Relaxed structures: F-43m BAs(111)B on P63/mmc InSe(0001)

4 cells of BAs(111)B on 3 of InSe(0001), with [1-10] along [1-100]; the film is strained by +3.1% and +3.1% in the plane and −0.6% along its normal. The learned potential PET-MAD placed the film on the substrate, for up to three pairs of terminations. DFT then relaxed up to 6 Å on each side of the interface, with the rest of the substrate held and the rest of the film rigid, and the same atoms of each slab alone.

The interface (32 As, 32 B, 18 In and 18 Se atoms), relaxed in r2SCAN+rVV10:
100
Lattice="0 6.9726 0 -6.0385 -3.4863 0 0 0 60.48" pbc="T T F"
Se -6.032 -1.156 7.819
Se -2.006 -1.156 7.819
Se -4.019 2.33 7.819
In -4.02 -2.317 9.088
In -6.033 1.17 9.088
In -2.007 1.17 9.088
In -4.026 -2.324 11.886
In -2.013 1.162 11.886
In 0 4.648 11.886
Se -2.013 -1.162 13.154
Se -4.026 2.324 13.154
Se 0 2.324 13.154
Se -4.026 -2.324 16.282
Se -2.013 1.162 16.282
Se 0 4.648 16.282
In -2.013 -1.162 17.55
In -4.026 2.324 17.55
In 0 2.324 17.55
In -2.013 -1.162 20.341
In -4.026 2.324 20.341
In 0 2.324 20.341
Se -4.026 -2.324 21.609
Se -2.013 1.162 21.609
Se 0 4.648 21.609
Se -2.013 -1.162 24.738
Se -4.026 2.324 24.738
Se 0 2.324 24.738
In -6.033 1.168 25.985
In -2.021 1.164 25.983
In -4.023 4.641 25.985
In -2.029 1.193 28.749
In -6.004 1.163 28.753
In -4.041 4.62 28.753
Se -2.011 -1.159 29.97
Se -0.001 2.324 29.989
Se -4.024 2.325 30.083
B -1.98 -1.129 32.789
As -6.004 -1.126 33.381
As -2.96 0.57 33.55
As -0.019 5.846 33.549
As -2.959 4.146 33.551
B -5.047 -2.783 34.192
B -5.048 0.531 34.192
B -1.879 2.359 34.192
B -1.979 -1.127 34.533
As -4.996 -2.874 36.292
As -4.996 0.62 36.292
As -1.983 2.359 36.292
As -1.979 -1.127 36.481
B -4.014 -1.127 37.01
B -0.961 0.636 37.01
B -3.991 2.36 36.986
B -0.961 4.083 37.01
As -3.991 -1.127 39.076
As -0.972 0.617 39.076
As -3.991 2.36 39.076
As -0.972 4.103 39.076
B -6.004 -1.126 39.745
B -2.984 0.617 39.745
B -6.004 2.36 39.745
B -2.984 4.103 39.745
As -6.004 -1.127 41.819
As -2.985 0.617 41.819
As -6.004 2.36 41.819
As -2.985 4.103 41.819
B -4.997 -2.869 42.488
B -1.978 -1.126 42.488
B -4.997 0.617 42.488
B -1.978 2.36 42.488
As -4.998 -2.87 44.562
As -1.978 -1.127 44.562
As -4.998 0.617 44.562
As -1.978 2.36 44.562
B -3.991 -1.126 45.231
B -0.972 0.617 45.231
B -3.991 2.36 45.231
B -0.972 4.103 45.231
As -3.991 -1.127 47.304
As -0.972 0.617 47.304
As -3.991 2.36 47.304
As -0.972 4.103 47.304
B -6.004 -1.126 47.973
B -2.984 0.617 47.973
B -6.004 2.36 47.973
B -2.984 4.103 47.973
As -6.008 -1.129 50.037
As -2.982 0.618 50.037
As -6.007 2.363 50.037
As -2.986 4.105 50.037
B -5.003 -2.87 50.72
B -1.978 -1.123 50.72
B -4.998 0.616 50.665
B -1.978 2.357 50.72
As -5.003 0.616 52.801
As -5.102 -2.87 52.876
As -1.935 -1.046 52.877
As -1.937 2.281 52.877
B -3.95 -1.21 52.997
B -3.949 2.443 52.995
B -1.069 4.103 52.995

The strained slab of F-43m BAs(111)B alone (32 As and 32 B atoms), relaxed in r2SCAN+rVV10:
64
Lattice="0 6.9726 0 -6.0385 -3.4863 0 0 0 33.6" pbc="T T F"
B -1.982 -1.127 6.713
As -6.008 -1.127 7.192
As -2.963 0.573 7.426
As -2.963 4.146 7.427
As -0.018 5.846 7.426
B -5.056 -2.773 8.056
B -5.056 0.52 8.056
B -1.87 2.36 8.056
B -1.98 -1.126 8.423
As -5.001 -2.87 10.163
As -5.001 0.616 10.163
As -1.981 2.359 10.164
As -1.981 -1.127 10.367
B -4.019 -1.127 10.889
B -0.962 0.638 10.889
B -3.994 2.36 10.857
B -0.962 4.081 10.889
As -3.994 -1.127 12.955
As -0.975 0.616 12.955
As -3.994 2.36 12.955
As -0.975 4.103 12.955
B -6.006 -1.127 13.624
B -2.987 0.617 13.624
B -6.006 2.36 13.624
B -2.987 4.103 13.624
As -6.007 -1.127 15.697
As -2.988 0.616 15.697
As -6.007 2.36 15.697
As -2.988 4.103 15.697
B -5 -2.87 16.366
B -1.981 -1.127 16.366
B -5 0.617 16.366
B -1.981 2.36 16.366
As -5.001 -2.87 18.44
As -1.981 -1.127 18.44
As -5.001 0.616 18.44
As -1.981 2.36 18.44
B -3.994 -1.127 19.109
B -0.975 0.617 19.109
B -3.994 2.36 19.109
B -0.975 4.103 19.109
As -3.994 -1.127 21.183
As -0.975 0.616 21.183
As -3.994 2.36 21.183
As -0.975 4.103 21.183
B -6.006 -1.127 21.852
B -2.987 0.617 21.852
B -6.006 2.36 21.852
B -2.987 4.103 21.852
As -6.011 -1.129 23.915
As -2.985 0.617 23.915
As -6.01 2.363 23.915
As -2.989 4.105 23.915
B -5.001 0.616 24.543
B -5.006 -2.871 24.598
B -1.981 -1.123 24.599
B -1.981 2.356 24.598
As -5.006 0.616 26.679
As -5.105 -2.87 26.755
As -1.938 -1.046 26.755
As -1.94 2.281 26.755
B -3.953 -1.21 26.875
B -3.952 2.443 26.873
B -1.072 4.102 26.873

The strained slab of F-43m BAs(111)B alone (32 As and 32 B atoms), relaxed in r2SCAN+rVV10:
64
Lattice="0 6.9726 0 -6.0385 -3.4863 0 0 0 35.84" pbc="T T F"
As -3.072 0.509 6.957
As -3.069 4.032 6.952
As -0.082 5.757 6.957
B -2.066 5.772 7.933
B -4.602 1.377 8.216
B -3.058 2.271 8.219
B -4.603 3.161 8.219
As -2.071 5.762 10
As -5.06 0.585 10.088
As -2.137 2.274 10.088
As -5.059 3.96 10.088
B -4.068 -1.213 10.705
B -1.073 0.518 10.706
B -1.074 4.031 10.705
B -4.085 2.273 10.882
As -4.085 -1.213 12.833
As -1.066 0.531 12.833
As -4.085 2.274 12.833
As -1.066 4.017 12.833
B -3.078 0.531 13.502
B -0.059 2.274 13.502
B -3.078 4.017 13.502
B -0.059 5.76 13.502
As -3.078 0.531 15.575
As -0.059 2.274 15.575
As -3.078 4.017 15.575
As -0.059 5.76 15.575
B -5.091 0.531 16.244
B -2.072 2.274 16.244
B -5.091 4.017 16.244
B -2.072 5.76 16.244
As -5.091 0.531 18.318
As -2.072 2.274 18.318
As -5.091 4.017 18.318
As -2.072 5.76 18.318
B -4.084 -1.212 18.987
B -1.065 0.531 18.987
B -4.084 2.274 18.987
B -1.065 4.017 18.987
As -4.085 -1.213 21.061
As -1.066 0.531 21.061
As -4.085 2.274 21.061
As -1.066 4.017 21.061
B -3.078 0.531 21.73
B -0.059 2.274 21.73
B -3.078 4.017 21.73
B -0.059 5.76 21.73
As -3.095 0.514 23.786
As -0.027 2.269 23.79
As -3.088 4.048 23.788
As -0.06 5.755 23.85
B -2.072 2.274 24.191
B -5.098 0.538 24.544
B -5.095 3.998 24.542
B -2.06 5.766 24.542
As -2.084 2.28 26.158
As -2.076 5.765 26.75
As -5.107 0.537 26.751
As -5.102 4.016 26.75
B -4.093 -1.206 26.952
B -1.201 0.757 27.242
B -3.845 2.276 27.237
B -1.202 3.8 27.232
As -2.077 2.285 28.777
